Relaxed structures from a DFT study of these cases:
- the reaction Al* + TMEDA(g) → Al(TMEDA)* (TMEDA = tetramethylethylenediamine) at a top Al atom (originally bonded to 4 F and 2 O) on amorphous AlOF
- the reaction Al(TMEDA)* + 3 F* → Al vacancy + AlF3(TMEDA)(g) (TMEDA = tetramethylethylenediamine) at a top Al atom (originally bonded to 4 F and 2 O) on amorphous AlOF
- the reaction Al* + 3 F* → Al vacancy + AlF3(g) at a top Al atom (originally bonded to 4 F and 2 O) on amorphous AlOF
- the reaction Al* + 3 F* + TMEDA(g) → Al vacancy + AlF3(TMEDA)(g) (TMEDA = tetramethylethylenediamine) at a top Al atom (originally bonded to 4 F and 2 O) on amorphous AlOF
- the vacancy left by removing a top Al atom (originally bonded to 4 F and 2 O) and 3 F on amorphous AlOF
- a top Al atom (originally bonded to 4 F and 2 O) carrying 1 TMEDA (TMEDA = tetramethylethylenediamine) on amorphous AlOF

They can include metastable forms and reference structures, such as a clean host or a free molecule. Learned potentials proposed many of the starting structures, and made any amorphous part.

A slab (Al36C6F36H16N2O36), relaxed in r2SCAN+rVV10 with the first 50 atoms held:
132
Lattice="11.8 0 0 0 11.8 0 0 0 30" pbc="T T F"
F 10.697 7.894 6
F 9.956 0.698 6.312
F 0.081 10.541 6.388
F 7.578 2.884 6.626
F 10.168 3.12 6.922
Al 11.182 9.065 7.038
F 0.736 4.896 7.112
F 4.406 11.67 7.09
F 0.494 1.266 7.216
F 5.581 4.692 7.21
Al 8.903 1.732 7.39
Al 10.992 11.716 7.613
F 3.149 5.864 7.743
O 7.801 0.434 7.751
O 10.007 10.14 7.834
Al 11.315 3.894 7.93
F 7.989 8.231 7.868
F 2.638 10.022 7.952
Al 6.657 3.512 8.078
O 0.449 8.503 8.326
O 5.63 2.116 8.474
Al 1.987 4.706 8.517
Al 3.735 11.307 8.586
O 10.121 1.186 8.706
Al 4.669 5.369 8.722
Al 6.506 0.613 8.793
F 8.25 3.054 8.789
O 0.904 3.211 8.783
F 10.396 4.955 8.819
Al 1.187 1.349 8.881
O 0.516 11.398 8.9
O 2.969 1.115 9.017
O 3.532 3.892 8.958
O 5.281 7.063 9.12
Al 8.951 9.459 9.069
Al 6.886 7.761 9.151
Al 1.305 9.852 9.228
F 1.041 6.029 9.378
O 5.343 11.234 9.398
Al 4.187 2.355 9.492
O 6.14 4.533 9.494
Al 11.675 7.544 9.806
O 9.956 8.141 9.762
O 7.263 9.385 9.835
O 7.86 6.577 10.014
F 2.766 10.49 10.148
Al 9.255 0.782 10.188
F 3.42 5.972 10.242
F 9.342 10.8 10.253
O 7.462 0.971 10.381
F 0.788 1.386 10.6
O 0.729 8.899 10.698
Al 6.93 5.27 10.914
Al 5.994 10.325 10.855
Al 9.262 7.08 11.023
Al 4.477 7.203 10.997
O 4.955 2.06 11.063
O 10.944 6.382 11.136
O 5.057 8.868 11.193
F 2.385 3.408 11.446
Al 6.713 2.16 11.496
O 10.063 1.234 11.603
F 11.78 3.443 11.625
O 7.54 3.733 11.65
O 5.592 6.042 11.849
O 4.714 11.151 12.019
F 2.656 1.093 12.136
Al 1.122 2.105 12.13
Al 11.581 5.106 12.111
F 7.34 10.494 12.116
O 3.176 7.828 12.201
O 8.894 8.378 12.161
Al 0.546 9.428 12.355
Al 3.793 9.6 12.365
O 8.299 6.001 12.536
Al 4.522 1.052 12.585
O 10.813 10.269 12.741
O 1.338 5.416 12.813
Al 10.568 0.269 12.906
O 2.066 10.242 12.87
O 6.303 1.37 13.049
Al 2.77 4.174 13.009
Al 8.923 9.971 13.022
F 10.226 4.549 13.066
O 0.444 0.826 13.224
F 0.586 7.894 13.155
F 4.032 2.942 13.309
Al 8.324 4.284 13.269
Al 7.86 7.544 13.334
Al 2.266 6.872 13.374
O 3.644 5.561 13.61
F 8.513 2.597 13.734
F 1.569 3.024 13.681
Al 5.388 5.873 13.749
O 8.995 11.677 13.721
F 6.581 4.541 13.838
Al 1.894 11.7 13.878
O 6.255 7.402 14.047
F 4.645 9.401 13.981
F 3.569 0.494 14.149
Al 7.49 0.735 14.215
O 8.04 9.052 14.311
F 6.493 11.045 14.638
H 10.205 6.302 14.784
Al 6.281 9.23 14.758
F 2.202 7.402 14.956
H 10.752 3.862 15.079
N 8.84 4.78 15.335
H 8.618 6.903 15.359
F 1.397 11.33 15.411
H 5.421 3.28 15.499
C 9.391 6.14 15.489
F 7.47 1.393 15.753
H 9.507 2.83 15.818
C 9.917 3.835 15.771
H 3.802 3.937 15.77
N 5.322 5.386 15.853
C 4.845 4 16.074
H 3.387 6.186 16.127
H 7.376 3.547 16.192
C 7.752 4.556 16.359
H 6.938 6.601 16.393
F 6.027 8.99 16.381
H 9.777 6.295 16.502
H 4.703 7.316 16.48
C 6.629 5.57 16.556
C 4.374 6.283 16.563
H 10.268 4.13 16.764
H 4.907 3.75 17.139
H 8.274 4.532 17.322
H 6.394 5.504 17.626
H 4.337 6.009 17.623

A slab (Al36C6F36H16N2O36), relaxed in r2SCAN+rVV10 with the first 50 atoms held:
132
Lattice="11.8 0 0 0 11.8 0 0 0 30" pbc="T T F"
F 10.697 7.894 6
F 9.956 0.698 6.312
F 0.081 10.541 6.388
F 7.578 2.884 6.626
F 10.168 3.12 6.922
Al 11.182 9.065 7.038
F 0.736 4.896 7.112
F 4.406 11.67 7.09
F 0.494 1.266 7.216
F 5.581 4.692 7.21
Al 8.903 1.732 7.39
Al 10.992 11.716 7.613
F 3.149 5.864 7.743
O 7.801 0.434 7.751
O 10.007 10.14 7.834
Al 11.315 3.894 7.93
F 7.989 8.231 7.868
F 2.638 10.022 7.952
Al 6.657 3.512 8.078
O 0.449 8.503 8.326
O 5.63 2.116 8.474
Al 1.987 4.706 8.517
Al 3.735 11.307 8.586
O 10.121 1.186 8.706
Al 4.669 5.369 8.722
Al 6.506 0.613 8.793
F 8.25 3.054 8.789
O 0.904 3.211 8.783
F 10.396 4.955 8.819
Al 1.187 1.349 8.881
O 0.516 11.398 8.9
O 2.969 1.115 9.017
O 3.532 3.892 8.958
O 5.281 7.063 9.12
Al 8.951 9.459 9.069
Al 6.886 7.761 9.151
Al 1.305 9.852 9.228
F 1.041 6.029 9.378
O 5.343 11.234 9.398
Al 4.187 2.355 9.492
O 6.14 4.533 9.494
Al 11.675 7.544 9.806
O 9.956 8.141 9.762
O 7.263 9.385 9.835
O 7.86 6.577 10.014
F 2.766 10.49 10.148
Al 9.255 0.782 10.188
F 3.42 5.972 10.242
F 9.342 10.8 10.253
O 7.462 0.971 10.381
F 0.775 1.382 10.596
O 0.727 8.896 10.704
Al 6.936 5.268 10.907
Al 5.993 10.329 10.854
Al 9.259 7.086 11.028
Al 4.475 7.206 10.999
O 4.961 2.063 11.058
O 10.939 6.386 11.153
O 5.055 8.872 11.194
F 2.37 3.403 11.431
Al 6.721 2.169 11.491
O 10.054 1.232 11.61
F 11.772 3.446 11.618
O 7.56 3.739 11.647
O 5.609 6.057 11.839
O 4.713 11.157 12.016
F 2.645 1.089 12.135
Al 1.107 2.102 12.124
Al 11.565 5.102 12.127
O 8.861 8.394 12.146
F 7.336 10.51 12.11
O 3.174 7.832 12.208
Al 0.547 9.43 12.364
Al 3.789 9.606 12.363
O 8.306 6.018 12.537
Al 4.528 1.059 12.579
O 10.804 10.263 12.749
O 1.326 5.415 12.823
Al 10.56 0.266 12.913
O 2.066 10.252 12.864
O 6.311 1.385 13.043
Al 2.758 4.167 12.99
Al 8.906 9.977 13.024
F 10.223 4.505 13.088
O 0.436 0.824 13.221
F 0.627 7.913 13.207
F 4.028 2.933 13.277
Al 8.336 4.313 13.273
Al 7.809 7.56 13.305
Al 2.275 6.861 13.384
O 3.651 5.551 13.547
F 1.566 3.018 13.671
Al 5.377 5.86 13.733
O 8.986 11.682 13.73
F 8.512 2.65 13.798
F 6.577 4.547 13.801
Al 1.9 11.714 13.868
F 4.627 9.413 13.983
F 3.576 0.505 14.144
O 6.215 7.401 14.054
Al 7.479 0.743 14.223
O 8.013 9.046 14.303
F 6.479 11.055 14.605
H 9.614 6.926 14.766
Al 6.26 9.25 14.764
H 10.84 5.666 14.971
F 2.27 7.277 15.006
H 4.457 3.326 15.432
N 8.86 5.003 15.362
C 9.906 6.057 15.362
F 1.408 11.338 15.401
H 10.288 3.453 15.523
F 7.415 1.384 15.764
H 3.254 4.588 15.839
H 7.44 6.511 15.77
H 6.68 3.686 15.931
N 5.256 5.24 15.875
C 9.448 3.846 16.093
C 4.238 4.181 16.068
H 8.713 3.055 16.211
C 7.748 5.559 16.204
H 3.947 6.828 16.34
C 6.531 4.659 16.397
H 10.082 6.414 16.381
F 6.026 9.1 16.395
C 4.855 6.376 16.739
H 5.631 7.133 16.771
H 4.24 3.855 17.113
H 9.804 4.182 17.073
H 8.186 5.8 17.178
H 6.385 4.473 17.467
H 4.661 6.014 17.755

A slab (Al36C6F36H16N2O36), relaxed in r2SCAN+rVV10 with the first 50 atoms held:
132
Lattice="11.8 0 0 0 11.8 0 0 0 30" pbc="T T F"
F 10.697 7.894 6
F 9.956 0.698 6.312
F 0.081 10.541 6.388
F 7.578 2.884 6.626
F 10.168 3.12 6.922
Al 11.182 9.065 7.038
F 0.736 4.896 7.112
F 4.406 11.67 7.09
F 0.494 1.266 7.216
F 5.581 4.692 7.21
Al 8.903 1.732 7.39
Al 10.992 11.716 7.613
F 3.149 5.864 7.743
O 7.801 0.434 7.751
O 10.007 10.14 7.834
Al 11.315 3.894 7.93
F 7.989 8.231 7.868
F 2.638 10.022 7.952
Al 6.657 3.512 8.078
O 0.449 8.503 8.326
O 5.63 2.116 8.474
Al 1.987 4.706 8.517
Al 3.735 11.307 8.586
O 10.121 1.186 8.706
Al 4.669 5.369 8.722
Al 6.506 0.613 8.793
F 8.25 3.054 8.789
O 0.904 3.211 8.783
F 10.396 4.955 8.819
Al 1.187 1.349 8.881
O 0.516 11.398 8.9
O 2.969 1.115 9.017
O 3.532 3.892 8.958
O 5.281 7.063 9.12
Al 8.951 9.459 9.069
Al 6.886 7.761 9.151
Al 1.305 9.852 9.228
F 1.041 6.029 9.378
O 5.343 11.234 9.398
Al 4.187 2.355 9.492
O 6.14 4.533 9.494
Al 11.675 7.544 9.806
O 9.956 8.141 9.762
O 7.263 9.385 9.835
O 7.86 6.577 10.014
F 2.766 10.49 10.148
Al 9.255 0.782 10.188
F 3.42 5.972 10.242
F 9.342 10.8 10.253
O 7.462 0.971 10.381
F 0.766 1.492 10.635
O 0.792 8.869 10.719
Al 5.952 10.292 10.788
Al 4.507 7.19 10.908
Al 7.095 5.196 10.962
O 4.895 1.971 11.067
Al 9.279 7.008 11.061
O 5.022 8.861 11.129
O 11.043 6.404 11.162
Al 6.66 2.154 11.468
F 2.373 3.348 11.53
O 10.042 1.127 11.654
O 7.38 3.638 11.658
O 5.611 6.016 11.701
F 11.685 3.549 12.017
O 4.739 11.102 12.049
F 2.615 1.023 12.236
Al 1.065 2.174 12.204
F 7.205 10.477 12.185
O 8.319 5.968 12.302
O 3.336 7.747 12.332
Al 11.701 5.319 12.357
O 9.197 8.245 12.386
Al 0.769 9.292 12.41
Al 3.905 9.525 12.448
Al 4.507 1.006 12.577
Al 10.653 0.133 12.872
O 1.589 5.405 12.852
O 2.211 10.189 12.93
O 6.344 1.218 13.009
O 11.1 10.152 12.965
Al 2.892 4.115 13.08
O 0.447 0.82 13.244
F 4.133 2.843 13.338
F 0.812 7.81 13.295
Al 5.514 5.912 13.417
Al 9.414 9.61 13.422
Al 2.493 6.786 13.539
Al 8.168 7.218 13.53
Al 7.356 11.705 13.451
F 10.76 5.367 13.748
O 9.08 11.389 13.678
F 1.691 2.979 13.791
O 3.866 5.439 13.76
Al 1.97 11.724 13.825
O 6.395 7.306 13.99
F 4.832 9.312 14.016
F 3.676 0.448 14.176
F 6.532 4.661 14.159
F 8.297 2.769 14.501
O 8.256 8.825 14.537
Al 6.435 8.921 14.83
F 6.627 10.822 14.757
H 11.273 3.604 14.942
F 8.522 6.054 14.949
Al 8.112 4.344 15.027
F 2.486 7.258 15.141
F 1.488 11.418 15.389
H 10.319 2.203 15.471
H 5.563 2.998 15.651
C 10.79 3.128 15.788
H 10.94 5.731 15.919
H 5.225 5.322 16.156
N 9.752 4.048 16.327
F 6.094 8.707 16.442
H 6.792 2.096 16.54
H 11.533 2.918 16.563
C 6.14 2.966 16.574
N 6.951 4.211 16.694
C 10.438 5.287 16.774
H 6.552 6.305 16.813
C 6.021 5.358 16.897
H 8.879 2.355 17.185
H 9.723 6.007 17.166
H 5.466 2.89 17.431
C 9.112 3.377 17.487
H 11.171 5.038 17.547
C 7.853 4.117 17.874
H 5.567 5.283 17.888
H 8.085 5.133 18.194
H 9.811 3.328 18.329
H 7.336 3.618 18.699
